Relaxed point defects in ZnMg4O5 (R-3m)

Each is one defect in a periodic cell, named by the atoms that it adds and removes. Nearby atoms may have rearranged, and its site needn't be the most stable one. Unless it was free, the lattice is the bulk crystal's, which may come from another functional.

One O vacancy (Mg48O59Zn12, charge +2), loosely relaxed in r2SCAN:
119
Lattice="8.951 5.1678 0 0 10.3357 0 0 3.4452 12.1638" pbc="T T T"
Zn 0.001 0.008 0.009
Zn 1.495 2.553 0.015
Zn 4.452 2.593 0.014
Zn 2.989 5.162 0.006
Zn 5.951 5.188 0.016
Zn 7.456 7.72 0.016
Zn 4.501 7.762 0.015
Zn 5.963 10.329 0.006
Zn 3.001 10.355 0.015
Zn 0 5.041 0.09
Zn 1.608 7.816 0.092
Zn 7.343 12.983 0.092
O 1.458 6.048 1.2
O 0.001 8.574 1.2
O 7.495 11.218 1.198
O 0.001 3.415 1.28
O 2.964 3.448 1.253
O 4.464 6.043 1.254
O 7.456 6.009 1.259
O 3.013 8.63 1.283
O 5.989 8.616 1.254
O 1.496 11.177 1.259
O 4.488 11.211 1.253
O 5.939 13.798 1.284
Mg 0 1.71 2.468
Mg 1.495 4.293 2.471
Mg 4.46 4.314 2.463
Mg 0.001 6.893 2.452
Mg 2.997 6.894 2.469
Mg 5.969 6.889 2.465
Mg 1.502 9.481 2.473
Mg 4.491 9.483 2.464
Mg 7.456 9.46 2.471
Mg 2.983 12.058 2.464
Mg 5.954 12.061 2.469
Mg 7.45 14.65 2.474
O 0 5.171 3.638
O 2.973 5.174 3.644
O 1.492 7.75 3.646
O 5.979 10.342 3.644
O 7.459 12.918 3.645
O 1.49 2.576 3.663
O 5.962 5.168 3.662
O 7.46 7.745 3.664
O 4.482 7.754 3.657
O 0.001 10.324 3.652
O 2.989 10.337 3.662
O 4.47 12.922 3.657
Mg 0 3.447 4.868
Mg 2.983 3.445 4.868
Mg 1.49 6.027 4.865
Mg 4.474 6.031 4.868
Mg 7.459 6.025 4.874
Mg -0.001 8.614 4.868
Mg 2.992 8.612 4.869
Mg 5.967 8.612 4.869
Mg 1.492 11.193 4.875
Mg 4.476 11.198 4.868
Mg 7.461 11.195 4.865
Mg 5.959 13.78 4.87
O 1.492 4.31 6.075
O 4.466 4.305 6.076
O 0 6.903 6.082
O 2.986 6.887 6.073
O 5.977 6.883 6.091
O 1.493 9.47 6.093
O 4.484 9.474 6.077
O 7.459 9.478 6.075
O 2.974 12.052 6.091
O 5.964 12.054 6.074
O 7.457 14.639 6.094
O 8.95 17.225 6.094
Mg 0 5.184 7.272
Mg 2.983 5.168 7.278
Mg 1.503 7.736 7.263
Mg 4.49 7.742 7.274
Mg 7.452 7.766 7.264
Mg 0 10.334 7.285
Mg 3.001 10.333 7.264
Mg 5.968 10.335 7.278
Mg 1.498 12.933 7.264
Mg 4.461 12.911 7.275
Mg 7.446 12.904 7.262
Mg 5.947 15.499 7.264
O -0.001 3.488 8.48
O 1.494 6.047 8.51
O 4.489 6.016 8.511
O 3.023 8.591 8.48
O 5.986 8.605 8.51
O 4.46 11.183 8.511
O 7.456 11.215 8.509
O 2.963 13.773 8.509
O 5.927 13.758 8.481
O -0.001 8.656 8.558
O 1.452 11.172 8.56
O 7.497 16.339 8.56
Mg 1.621 9.397 9.601
Mg 7.328 14.565 9.601
Mg 8.95 17.374 9.601
Mg 1.495 4.328 9.7
Mg -0.001 6.899 9.709
Mg 3.002 6.875 9.701
Mg 5.976 6.884 9.71
Mg 4.499 9.465 9.701
Mg 7.454 9.496 9.7
Mg 5.948 12.042 9.701
Mg 2.973 12.052 9.711
Mg 4.45 14.633 9.7
O 2.981 5.168 10.9
O 4.482 7.748 10.902
O 7.501 7.683 10.903
O 1.452 7.818 10.902
O 2.905 10.331 10.901
O 5.968 10.335 10.901
O 8.949 10.34 10.9
O 1.447 12.851 10.902
O 4.467 12.915 10.901
O 7.496 12.987 10.901
O 6.042 15.499 10.901

One Mg vacancy (Mg47O60Zn12, charge -2), relaxed in r2SCAN:
119
Lattice="8.951 5.1678 0 0 10.3357 0 0 3.4452 12.1638" pbc="T T T"
Zn 1.499 2.613 0.012
Zn 5.998 5.161 0.014
Zn 4.461 7.727 0.014
Zn 7.453 7.78 0.012
Zn 2.954 10.33 0.013
Zn 4.49 12.895 0.013
Zn -0.001 5.227 0.088
Zn 1.434 7.713 0.089
Zn 7.519 12.881 0.09
O 1.599 5.964 1.154
O 0.001 8.739 1.153
O 7.351 11.131 1.155
O 0.001 3.444 1.264
O 2.995 3.43 1.27
O 4.498 6.025 1.269
O 7.453 6.05 1.269
O 2.983 8.613 1.261
O 5.957 8.597 1.269
O 1.499 11.219 1.268
O 4.455 11.194 1.269
O 5.966 13.78 1.263
Mg 2.907 6.896 2.449
Mg 1.458 9.408 2.449
Mg 4.475 9.475 2.448
Mg 6.045 12.062 2.45
Mg 7.494 14.574 2.449
Mg 0.001 1.723 2.45
Mg 4.475 4.308 2.45
Mg 1.448 4.373 2.452
Mg 5.967 6.892 2.452
Mg 7.502 9.537 2.451
Mg 2.983 12.059 2.451
O 1.497 2.565 3.667
O 0 5.049 3.733
O 2.978 5.172 3.655
O 5.953 5.183 3.666
O 7.456 7.729 3.667
O 1.594 7.814 3.729
O 4.495 7.76 3.667
O 5.971 10.339 3.655
O 3 10.353 3.667
O 4.455 12.926 3.665
O 7.355 12.98 3.731
O 8.949 15.499 3.655
Mg 1.445 6.06 4.782
Mg 0 8.561 4.782
Mg 7.505 11.225 4.78
Mg -0.001 3.423 4.874
Mg 2.968 3.451 4.862
Mg 4.463 6.042 4.861
Mg 7.455 6.013 4.865
Mg 3 8.625 4.872
Mg 5.985 8.618 4.862
Mg 1.495 11.181 4.862
Mg 4.488 11.21 4.862
Mg 5.948 13.793 4.872
O 1.498 4.298 6.093
O 4.472 4.311 6.086
O 2.994 6.891 6.094
O 5.965 6.891 6.088
O 1.495 9.486 6.097
O 4.479 9.478 6.082
O 7.453 9.466 6.096
O 0.001 12.053 6.088
O 2.983 12.059 6.087
O 5.958 12.059 6.094
O 8.948 12.059 6.069
O 7.454 14.65 6.096
Mg 0.002 5.169 7.268
Mg 2.976 5.173 7.273
Mg 7.455 7.749 7.292
Mg 1.488 7.752 7.269
Mg 4.477 7.752 7.29
Mg 2.983 10.339 7.292
Mg 5.972 10.339 7.272
Mg 1.495 12.919 7.292
Mg 4.474 12.917 7.288
Mg 7.461 12.921 7.272
Mg 5.969 15.507 7.293
Mg 8.948 15.496 7.282
O -0.001 3.444 8.497
O 1.49 6.026 8.493
O 4.472 6.03 8.498
O 0 8.613 8.495
O 2.983 8.613 8.496
O 5.961 8.615 8.499
O 1.489 11.198 8.499
O 4.478 11.199 8.499
O 7.46 11.191 8.49
O 2.991 13.782 8.498
O 5.964 13.781 8.497
O 7.459 16.366 8.503
Mg 1.494 4.304 9.709
Mg 2.98 6.888 9.71
Mg 5.97 6.888 9.727
Mg 1.494 9.472 9.728
Mg 4.475 9.475 9.712
Mg 7.457 9.472 9.711
Mg 0 12.058 9.732
Mg 2.979 12.055 9.726
Mg 5.971 12.055 9.71
Mg 8.949 12.06 9.714
Mg 4.473 14.645 9.714
Mg 7.456 14.639 9.728
O 0 5.162 10.89
O 2.98 5.168 10.888
O 1.485 7.733 10.869
O 4.47 7.753 10.896
O 7.443 7.755 10.874
O 2.996 10.346 10.874
O 5.968 10.333 10.887
O 1.507 12.924 10.873
O 4.479 12.919 10.894
O 7.462 12.9 10.869
O 5.951 15.513 10.874
O 8.95 15.498 10.88
Zn 0.001 3.474 12.148
Zn 3.005 8.598 12.149
Zn 5.945 13.764 12.148

One interstitial Mg atom (Mg49O60Zn12, charge +2), loosely relaxed in r2SCAN:
121
Lattice="8.951 5.1678 0 0 10.3357 0 0 3.4452 12.1638" pbc="T T T"
Zn 1.609 2.616 0.012
Zn 3.012 5.186 0.011
Zn 8.924 5.185 0.008
Zn 0.085 5.251 0.01
Zn 1.367 7.78 0.014
Zn 5.967 10.301 0.009
Zn 2.888 10.438 0.014
Zn 4.437 12.797 0.014
Zn 7.502 12.79 0.013
Mg 5.946 6.882 0.419
O 0.053 3.475 1.332
O 3.02 3.45 1.261
O 4.492 6.04 1.291
O 7.422 6.041 1.276
O 1.512 6.059 1.26
O 2.921 8.648 1.342
O 5.959 8.575 1.279
O 1.461 11.227 1.264
O 4.459 11.157 1.261
O 7.469 11.156 1.263
O 5.965 13.709 1.341
O 8.91 13.788 1.261
Mg 1.512 4.319 2.491
Mg 4.476 4.3 2.489
Mg 2.977 6.896 2.489
Mg 8.95 6.897 2.487
Mg 1.465 9.489 2.494
Mg 4.465 9.473 2.492
Mg 7.464 9.47 2.488
Mg 5.965 12.028 2.495
Mg 2.981 12.059 2.496
Mg 8.949 12.057 2.496
Mg 7.453 14.634 2.489
Mg 5.966 6.889 2.762
O 1.495 2.586 3.668
O 0.003 5.172 3.668
O 2.988 5.172 3.666
O 5.966 5.152 3.705
O 1.484 7.754 3.669
O 4.461 7.757 3.707
O 7.47 7.757 3.705
O 2.977 10.342 3.671
O 5.966 10.325 3.667
O 4.472 12.912 3.67
O 7.46 12.912 3.67
O 8.941 15.508 3.664
Mg 2.98 3.441 4.888
Mg 0.007 3.451 4.887
Mg 1.486 6.032 4.888
Mg 4.449 6.011 4.929
Mg 7.484 6.011 4.929
Mg 0.002 8.607 4.889
Mg 2.975 8.619 4.889
Mg 5.966 8.641 4.931
Mg 1.495 11.201 4.888
Mg 4.469 11.201 4.891
Mg 7.464 11.201 4.89
Mg 5.966 13.769 4.889
O 1.489 4.31 6.083
O 0.005 6.894 6.085
O 2.981 6.89 6.09
O 5.967 6.884 6.088
O 1.494 9.478 6.083
O 4.473 9.48 6.09
O 7.462 9.48 6.09
O 0.003 12.058 6.09
O 2.978 12.063 6.085
O 5.968 12.059 6.085
O 4.47 14.635 6.091
O 7.465 14.634 6.09
Mg 0.001 5.172 7.278
Mg 2.976 5.165 7.288
Mg 1.501 7.757 7.273
Mg 4.471 7.754 7.284
Mg 7.464 7.754 7.284
Mg 0.008 10.332 7.288
Mg 2.984 10.339 7.279
Mg 5.968 10.344 7.292
Mg 1.484 12.926 7.272
Mg 4.474 12.92 7.279
Mg 7.463 12.92 7.279
Mg 5.969 15.487 7.278
O 0.004 3.446 8.508
O 1.5 6.034 8.497
O 4.475 6.02 8.495
O 0.012 8.619 8.497
O 2.984 8.615 8.508
O 5.968 8.597 8.487
O 1.485 11.202 8.497
O 4.463 11.209 8.487
O 7.476 11.209 8.488
O 2.975 13.788 8.497
O 5.969 13.781 8.509
O 7.463 16.355 8.494
Mg 0.03 6.908 9.62
Mg 5.969 6.858 9.617
Mg 2.958 12.076 9.615
Mg 1.495 4.307 9.683
Mg 2.984 6.892 9.683
Mg 1.495 9.474 9.685
Mg 4.484 9.481 9.679
Mg 7.455 9.479 9.675
Mg 0.005 12.056 9.682
Mg 5.968 12.054 9.678
Mg 4.477 14.647 9.683
Mg 7.462 14.645 9.682
O 5.975 10.34 10.761
O 0.031 5.154 10.872
O 2.984 5.171 10.881
O 1.478 7.743 10.916
O 4.453 7.738 10.875
O 7.492 7.735 10.869
O 0.003 10.334 10.882
O 2.96 10.325 10.876
O 1.513 12.91 10.918
O 4.476 12.96 10.869
O 7.462 12.954 10.873
O 5.97 15.527 10.92
Zn 5.978 8.027 12.032
Zn 3.968 11.506 12.03
Zn 7.934 11.472 12.033

One interstitial Mg atom (Mg49O60Zn12, charge +1, atomic moments summing to 0.7 μB), loosely relaxed in r2SCAN:
121
Lattice="8.951 5.1678 0 0 10.3357 0 0 3.4452 12.1638" pbc="T T T"
Zn 1.61 2.619 0.012
Zn 3.038 5.195 0.015
Zn 8.899 5.191 0.01
Zn 0.092 5.25 0.01
Zn 1.367 7.782 0.015
Zn 5.966 10.288 0.011
Zn 2.882 10.434 0.014
Zn 4.441 12.796 0.011
Zn 7.497 12.788 0.01
Mg 5.941 6.879 0.396
O 3.02 3.448 1.274
O 0.068 3.485 1.348
O 4.492 6.043 1.339
O 7.423 6.05 1.319
O 1.513 6.06 1.274
O 5.965 8.577 1.32
O 1.459 11.228 1.276
O 4.455 11.159 1.272
O 7.473 11.158 1.273
O 8.908 13.786 1.274
O 2.904 8.657 1.36
O 5.965 13.692 1.355
Mg -0.001 1.736 2.489
Mg 1.518 4.322 2.489
Mg 4.482 4.297 2.489
Mg 2.977 6.902 2.492
Mg 1.458 9.492 2.493
Mg 4.461 9.472 2.489
Mg 7.47 9.472 2.488
Mg 5.966 12.022 2.491
Mg 2.98 12.058 2.497
Mg 8.95 12.057 2.496
Mg 7.447 14.633 2.488
Mg 5.964 6.891 2.751
O 1.497 2.589 3.683
O 0.008 5.174 3.683
O 2.985 5.169 3.68
O 5.967 5.155 3.721
O 1.481 7.756 3.685
O 4.464 7.76 3.723
O 7.467 7.759 3.72
O 2.973 10.342 3.684
O 5.965 10.329 3.676
O 4.473 12.908 3.682
O 7.46 12.908 3.682
O 8.943 15.507 3.677
Mg 2.985 3.439 4.889
Mg 0.004 3.451 4.888
Mg 1.489 6.034 4.891
Mg 4.448 6.014 4.928
Mg 7.484 6.014 4.928
Mg 2.978 8.619 4.89
Mg 5.966 8.645 4.931
Mg 1.494 11.202 4.889
Mg 4.469 11.198 4.891
Mg 7.464 11.197 4.891
Mg 5.967 13.77 4.887
Mg 8.948 13.775 4.889
O 1.489 4.307 6.081
O 0.005 6.893 6.084
O 2.981 6.891 6.093
O 5.967 6.886 6.084
O 1.493 9.476 6.082
O 4.472 9.481 6.093
O 7.462 9.48 6.093
O 0.004 12.058 6.091
O 2.978 12.061 6.085
O 5.967 12.06 6.081
O 4.472 14.636 6.09
O 7.463 14.636 6.09
Mg 0.002 5.171 7.278
Mg 2.977 5.164 7.284
Mg 1.499 7.756 7.274
Mg 4.475 7.753 7.284
Mg 7.461 7.751 7.282
Mg 0.008 10.332 7.285
Mg 2.983 10.337 7.28
Mg 5.968 10.346 7.293
Mg 1.485 12.924 7.273
Mg 4.475 12.921 7.278
Mg 7.462 12.92 7.278
Mg 5.968 15.494 7.276
O 0.003 3.444 8.491
O 1.503 6.031 8.486
O 4.472 6.017 8.483
O 0.012 8.62 8.485
O 2.984 8.611 8.493
O 5.97 8.597 8.471
O 1.484 11.199 8.486
O 4.459 11.211 8.472
O 7.48 11.211 8.47
O 2.974 13.789 8.485
O 5.969 13.786 8.491
O 7.465 16.352 8.483
Mg 0.029 6.906 9.622
Mg 5.969 6.86 9.614
Mg 2.957 12.075 9.618
Mg 1.493 4.301 9.683
Mg 2.979 6.89 9.683
Mg 1.494 9.468 9.684
Mg 4.484 9.48 9.682
Mg 7.458 9.479 9.678
Mg 0.009 12.056 9.681
Mg 5.969 12.059 9.678
Mg 4.478 14.65 9.681
Mg 7.46 14.646 9.682
O 5.978 10.343 10.725
O 4.446 7.721 10.849
O 7.498 7.72 10.843
O 4.468 12.97 10.847
O 0.044 5.156 10.855
O 2.983 5.168 10.872
O 1.483 7.743 10.906
O 0.005 10.333 10.871
O 2.945 10.324 10.853
O 1.507 12.91 10.908
O 7.472 12.964 10.854
O 5.97 15.522 10.903
Zn 5.977 8.022 12.034
Zn 3.964 11.506 12.038
Zn 7.937 11.474 12.04

One interstitial Zn atom (Mg48O60Zn13, charge +2), loosely relaxed in r2SCAN:
121
Lattice="8.951 5.1678 0 0 10.3357 0 0 3.4452 12.1638" pbc="T T T"
Zn 1.61 2.614 0.015
Zn 0.075 5.249 0.014
Zn 2.998 5.182 0.009
Zn 8.936 5.18 0.007
Zn 1.371 7.78 0.014
Zn 5.966 10.312 0.005
Zn 2.904 10.422 0.013
Zn 4.442 12.806 0.014
Zn 7.491 12.804 0.013
Zn 5.961 6.887 0.368
O 0.052 3.474 1.332
O 3.023 3.453 1.265
O 4.485 6.035 1.305
O 7.445 6.034 1.3
O 1.513 6.06 1.263
O 2.929 8.642 1.333
O 5.965 8.598 1.301
O 1.468 11.227 1.263
O 4.463 11.159 1.263
O 7.469 11.159 1.264
O 5.966 13.718 1.334
O 8.909 13.789 1.264
Mg 0.01 1.732 2.496
Mg 1.515 4.322 2.489
Mg 4.478 4.292 2.498
Mg 2.971 6.9 2.498
Mg 1.467 9.488 2.488
Mg 4.459 9.478 2.498
Mg 7.472 9.478 2.498
Mg 5.966 12.03 2.491
Mg 2.984 12.059 2.496
Mg 8.948 12.058 2.495
Mg 7.454 14.627 2.498
Mg 5.968 6.891 2.74
O 1.497 2.589 3.669
O 0.007 5.172 3.67
O 2.99 5.172 3.666
O 5.967 5.154 3.702
O 1.483 7.757 3.67
O 4.464 7.758 3.703
O 7.471 7.757 3.702
O 2.974 10.34 3.67
O 5.966 10.326 3.664
O 4.474 12.911 3.671
O 7.458 12.91 3.671
O 8.943 15.507 3.664
Mg 2.981 3.44 4.889
Mg 0.007 3.452 4.892
Mg 1.487 6.033 4.889
Mg 4.451 6.014 4.927
Mg 7.483 6.013 4.927
Mg 0 8.607 4.889
Mg 2.975 8.619 4.891
Mg 5.967 8.641 4.929
Mg 1.495 11.201 4.888
Mg 4.469 11.2 4.891
Mg 7.463 11.199 4.891
Mg 5.967 13.77 4.892
O 1.491 4.309 6.084
O 0.004 6.893 6.085
O 2.979 6.89 6.091
O 5.967 6.885 6.085
O 1.491 9.477 6.083
O 4.47 9.48 6.091
O 7.464 9.479 6.092
O 0.004 12.058 6.09
O 2.977 12.062 6.085
O 5.966 12.059 6.083
O 4.469 14.635 6.091
O 7.464 14.635 6.091
Mg 0.004 5.171 7.278
Mg 2.977 5.165 7.288
Mg 1.497 7.757 7.274
Mg 4.473 7.752 7.281
Mg 7.462 7.75 7.281
Mg 0.006 10.333 7.288
Mg 2.979 10.339 7.278
Mg 5.967 10.344 7.288
Mg 1.486 12.925 7.276
Mg 4.471 12.92 7.277
Mg 7.462 12.919 7.277
Mg 5.967 15.492 7.278
O 0.005 3.443 8.507
O 1.499 6.032 8.5
O 4.471 6.021 8.498
O 0.006 8.619 8.499
O 2.979 8.611 8.507
O 5.968 8.597 8.485
O 1.484 11.2 8.5
O 4.459 11.207 8.485
O 7.476 11.207 8.486
O 2.976 13.787 8.499
O 5.967 13.786 8.505
O 7.462 16.356 8.498
Mg 0.028 6.907 9.623
Mg 5.967 6.859 9.623
Mg 2.956 12.074 9.623
Mg 1.495 4.306 9.685
Mg 2.979 6.888 9.685
Mg 1.487 9.473 9.685
Mg 4.466 9.471 9.663
Mg 7.47 9.47 9.662
Mg 0.004 12.054 9.685
Mg 5.967 12.07 9.66
Mg 4.474 14.647 9.683
Mg 7.459 14.646 9.683
O 5.971 10.338 10.702
O 0.025 5.157 10.878
O 2.984 5.168 10.886
O 1.475 7.744 10.918
O 4.451 7.739 10.877
O 7.485 7.737 10.875
O 2.959 10.324 10.877
O 1.508 12.911 10.918
O 4.476 12.949 10.873
O 7.459 12.947 10.875
O 5.966 15.522 10.917
O 8.949 15.501 10.886
Zn 5.97 8.068 12.042
Zn 4.007 11.472 12.042
Zn 7.921 11.465 12.045

One interstitial Zn atom (Mg48O60Zn13, charge +1, atomic moments summing to 0.8 μB), loosely relaxed in r2SCAN:
121
Lattice="8.951 5.1678 0 0 10.3357 0 0 3.4452 12.1638" pbc="T T T"
Zn 1.604 2.614 0.011
Zn 0.073 5.242 0.01
Zn 3.023 5.189 0.014
Zn 8.911 5.188 0.013
Zn 1.377 7.78 0.012
Zn 5.967 10.292 0.014
Zn 2.907 10.414 0.01
Zn 4.448 12.812 0.009
Zn 7.484 12.809 0.009
Zn 5.959 6.887 0.375
O 3.018 3.446 1.272
O 0.066 3.483 1.331
O 1.505 6.058 1.27
O 2.914 8.652 1.335
O 1.475 11.225 1.27
O 4.458 11.169 1.271
O 7.473 11.169 1.272
O 5.966 13.705 1.332
O 8.914 13.782 1.272
O 4.456 6.02 1.36
O 7.472 6.023 1.354
O 5.967 8.63 1.355
Mg 0.011 1.736 2.492
Mg 1.518 4.323 2.484
Mg 4.48 4.291 2.494
Mg 2.97 6.904 2.493
Mg 1.463 9.491 2.484
Mg 4.458 9.479 2.493
Mg 7.475 9.479 2.493
Mg 5.966 12.027 2.485
Mg 2.983 12.059 2.489
Mg 8.949 12.059 2.489
Mg 7.452 14.627 2.493
Mg 5.967 6.892 2.728
O 1.498 2.588 3.677
O 0.006 5.174 3.678
O 2.981 5.168 3.682
O 5.967 5.153 3.717
O 1.484 7.755 3.678
O 4.462 7.76 3.718
O 7.471 7.759 3.717
O 0 10.336 3.681
O 2.976 10.342 3.678
O 5.967 10.337 3.681
O 4.473 12.912 3.678
O 7.46 12.912 3.678
Mg 2.98 3.44 4.888
Mg 0.006 3.451 4.89
Mg 1.487 6.032 4.888
Mg 4.45 6.014 4.922
Mg 7.483 6.014 4.922
Mg 0.002 8.608 4.888
Mg 2.976 8.619 4.89
Mg 5.967 8.642 4.925
Mg 1.496 11.2 4.888
Mg 4.471 11.201 4.891
Mg 7.462 11.201 4.891
Mg 5.967 13.771 4.89
O 1.489 4.308 6.085
O 0.006 6.894 6.082
O 2.978 6.889 6.091
O 5.967 6.883 6.083
O 1.493 9.476 6.085
O 4.47 9.48 6.09
O 7.463 9.48 6.09
O 0.004 12.056 6.091
O 2.977 12.062 6.083
O 5.967 12.063 6.084
O 4.468 14.636 6.091
O 7.465 14.636 6.09
Mg 0.003 5.171 7.28
Mg 2.976 5.164 7.289
Mg 7.462 7.75 7.282
Mg 1.498 7.755 7.277
Mg 4.472 7.751 7.282
Mg 0.006 10.332 7.289
Mg 2.98 10.339 7.28
Mg 5.967 10.344 7.293
Mg 1.485 12.923 7.277
Mg 4.471 12.921 7.279
Mg 7.464 12.921 7.279
Mg 5.967 15.492 7.278
O 0.006 3.442 8.496
O 1.5 6.032 8.491
O 4.472 6.017 8.487
O 0.011 8.619 8.491
O 2.978 8.61 8.497
O 5.967 8.587 8.464
O 1.482 11.2 8.491
O 4.451 11.213 8.466
O 7.483 11.213 8.466
O 2.972 13.787 8.49
O 5.967 13.788 8.495
O 7.461 16.353 8.487
Mg 0.024 6.904 9.632
Mg 5.967 6.861 9.628
Mg 2.959 12.072 9.631
Mg 1.496 4.302 9.689
Mg 2.977 6.886 9.688
Mg 1.487 9.47 9.69
Mg 4.466 9.47 9.669
Mg 7.47 9.469 9.667
Mg 0.006 12.053 9.688
Mg 5.967 12.071 9.667
Mg 4.475 14.649 9.686
Mg 7.459 14.648 9.686
O 5.971 10.337 10.643
O 0.045 5.159 10.863
O 2.984 5.166 10.879
O 1.482 7.745 10.91
O 4.445 7.716 10.858
O 7.49 7.716 10.857
O 2.938 10.327 10.861
O 1.502 12.912 10.91
O 4.462 12.965 10.856
O 7.473 12.963 10.859
O 5.967 15.514 10.906
O 8.949 15.501 10.88
Zn 5.968 8.099 12.043
Zn 4.027 11.461 12.047
Zn 7.897 11.453 12.049

O in place of one Mg atom (Mg47O61Zn12, charge +2), loosely relaxed in r2SCAN:
120
Lattice="8.951 5.1678 0 0 10.3357 0 0 3.4452 12.1638" pbc="T T T"
Zn 1.494 7.742 0.001
O 2.987 3.457 1.238
O 1.571 5.965 1.16
O 4.479 6.026 1.248
O 7.476 6.022 1.246
O 2.983 8.608 1.244
O 8.934 13.86 1.166
O 6.008 8.671 1.252
O 8.94 8.669 1.251
O 1.492 11.187 1.255
O 4.546 11.2 1.254
O 6.016 13.743 1.255
O 7.713 11.344 1.418
O 8.674 11.892 2.142
Mg 0.01 1.702 2.466
Mg 1.485 4.323 2.469
Mg 4.465 4.324 2.465
Mg 2.944 6.919 2.491
Mg 5.962 6.885 2.471
Mg 1.495 9.421 2.491
Mg 7.474 9.399 2.53
Mg 4.485 9.48 2.458
Mg 2.976 12.054 2.471
Mg 5.911 12.11 2.535
Mg 7.47 14.624 2.48
O 1.48 2.581 3.647
O 2.975 5.18 3.648
O 4.508 7.763 3.648
O 3.007 10.354 3.648
O 6.001 10.356 3.634
O 5.958 5.167 3.655
O 7.468 7.722 3.663
O 1.598 7.812 3.728
O 0.005 10.322 3.652
O 8.946 10.255 3.7
O 4.448 12.941 3.664
O 7.377 12.961 3.72
Mg 1.479 6.075 4.829
Mg 0.03 8.578 4.831
Mg 0.004 3.393 4.921
Mg 2.96 3.455 4.877
Mg 4.468 6.044 4.88
Mg 7.457 6.005 4.882
Mg 3.005 8.625 4.89
Mg 5.971 8.603 4.886
Mg 1.499 11.182 4.878
Mg 4.465 11.204 4.886
Mg 7.477 11.21 4.861
Mg 5.923 13.813 4.921
O 1.483 4.303 6.075
O 4.459 4.312 6.087
O 2.993 6.888 6.094
O 5.971 6.884 6.092
O 1.494 9.484 6.095
O 4.486 9.478 6.075
O 7.454 9.466 6.077
O 2.975 12.061 6.086
O 5.954 12.058 6.081
O 8.948 12.058 6.073
O 7.451 14.64 6.088
O 8.947 17.208 6.088
Mg 2.973 5.171 7.275
Mg 4.471 7.749 7.284
Mg 7.456 7.742 7.292
Mg 1.493 7.752 7.273
Mg 2.98 10.332 7.284
Mg 5.965 10.332 7.278
Mg 8.949 10.332 7.267
Mg 1.485 12.911 7.289
Mg 4.459 12.919 7.289
Mg 7.454 12.92 7.273
Mg 5.956 15.502 7.295
Mg 8.95 15.491 7.283
O 1.482 6.022 8.5
O 4.476 6.024 8.519
O 2.984 8.606 8.503
O 5.962 8.608 8.505
O 8.943 8.612 8.502
O 1.483 11.189 8.52
O 4.466 11.189 8.5
O 7.455 11.197 8.502
O 2.967 13.773 8.5
O 5.956 13.774 8.513
O 8.941 13.775 8.514
O 7.45 16.356 8.522
Mg 1.489 4.301 9.687
Mg 2.98 6.874 9.686
Mg 5.95 6.892 9.686
Mg 1.494 9.463 9.679
Mg 4.473 9.47 9.686
Mg 7.449 9.481 9.685
Mg 2.969 12.049 9.691
Mg 5.954 12.041 9.68
Mg 8.943 12.041 9.673
Mg 4.449 14.634 9.682
Mg 7.446 14.631 9.697
Mg 8.949 17.227 9.68
O 2.983 5.15 10.906
O 1.5 7.725 10.874
O 4.463 7.752 10.917
O 7.448 7.772 10.88
O 2.97 10.302 10.902
O 5.958 10.339 10.903
O 8.946 10.317 10.919
O 1.456 12.914 10.906
O 4.436 12.893 10.873
O 7.443 12.936 10.932
O 5.977 15.475 10.939
O 8.919 15.48 10.96
Zn 0.005 3.488 12.137
Zn 0.075 8.528 12.061
Zn 3.032 8.592 12.131
Zn 5.841 13.703 12.06
Zn 7.436 16.467 12.061
Zn 1.509 6.009 12.155
Zn 5.971 8.64 12.16
Zn 4.457 11.174 12.157
Zn 7.445 11.21 12.161
Zn 2.95 13.765 12.158
Zn 4.476 16.339 12.159
